Relaxed structures: Zn0.0625Cd0.9375Se/Cd0.625Mg0.375Se on Zn0.125Cd0.875Se(001)

Each layer is strained to the substrate's lattice, and an alloy is one quasirandom cell.

A superlattice of the two layers (Cd39Mg7Se48Zn2), relaxed in r2SCAN:
96
Lattice="8.5659 0 0 0 8.5659 0 0 0 36.4779" pbc="T T T"
Zn 0.003 0 0.775
Cd 4.279 0 0.777
Cd 0.003 4.283 0.755
Cd 4.278 4.283 0.773
Se 2.026 0 2.195
Se 6.539 0 2.187
Se 2.138 4.283 2.305
Se 6.427 4.283 2.297
Cd 2.122 2.111 3.801
Cd 6.442 2.111 3.795
Cd 2.122 6.455 3.801
Cd 6.442 6.455 3.795
Se 4.284 2.134 5.333
Se 4.284 6.432 5.333
Se 8.563 2.141 5.367
Se 8.563 6.425 5.367
Cd 4.283 0 6.894
Cd 8.564 0 6.905
Cd 4.283 4.283 6.9
Cd 8.565 4.283 6.91
Se 2.141 0 8.439
Se 6.423 0 8.44
Se 2.134 4.283 8.47
Se 6.43 4.283 8.47
Cd 2.109 2.124 10.007
Cd 6.455 2.124 10.007
Cd 2.109 6.442 10.007
Cd 6.455 6.442 10.007
Se 4.282 2.139 11.503
Se 4.282 6.427 11.503
Se 8.564 2.023 11.613
Se 8.564 6.542 11.613
Cd 4.282 0 13.047
Zn 8.563 0 13.043
Cd 4.283 4.283 13.031
Cd 8.564 4.283 13.018
Se 2.029 0 14.462
Se 6.534 0 14.465
Se 2.138 4.283 14.559
Se 6.426 4.283 14.562
Cd 2.131 2.113 16.061
Cd 6.434 2.113 16.065
Cd 2.131 6.453 16.061
Cd 6.434 6.453 16.065
Se 0.002 2.135 17.622
Se 4.28 2.174 17.61
Se 0.002 6.431 17.622
Se 4.28 6.392 17.61
Cd 4.28 0 19.123
Mg 4.276 4.283 19.086
Cd 0.005 0 19.168
Cd 0.004 4.283 19.16
Se 2.216 4.283 20.618
Se 6.347 4.283 20.598
Se 2.155 0 20.701
Se 6.413 0 20.684
Cd 2.163 2.166 22.214
Cd 6.403 2.167 22.189
Cd 2.163 6.4 22.214
Cd 6.404 6.398 22.189
Se 8.555 2.202 23.726
Se 8.555 6.364 23.727
Se 4.295 2.146 23.788
Se 4.295 6.42 23.788
Mg 4.31 0 25.188
Cd 8.533 0 25.208
Mg 4.313 4.283 25.2
Mg 8.541 4.283 25.216
Se 2.202 0 26.636
Se 2.149 4.283 26.568
Se 6.356 0 26.739
Se 6.421 4.283 26.673
Mg 6.401 2.163 28.134
Mg 6.401 6.403 28.134
Cd 2.171 2.165 28.154
Cd 2.172 6.4 28.154
Se 8.513 2.154 29.582
Se 8.513 6.412 29.582
Se 4.345 2.221 29.672
Se 4.345 6.345 29.672
Cd 4.3 0 31.117
Cd 8.556 0 31.108
Mg 4.291 4.283 31.204
Cd 8.551 4.283 31.155
Se 2.138 0 32.637
Se 6.435 0 32.675
Se 2.165 4.283 32.656
Se 6.392 4.283 32.689
Cd 2.11 2.128 34.205
Cd 6.457 2.13 34.23
Cd 2.11 6.438 34.205
Cd 6.457 6.436 34.23
Se 4.275 2.142 35.716
Se 4.275 6.424 35.716
Se 0.008 2.024 35.82
Se 0.008 6.542 35.82
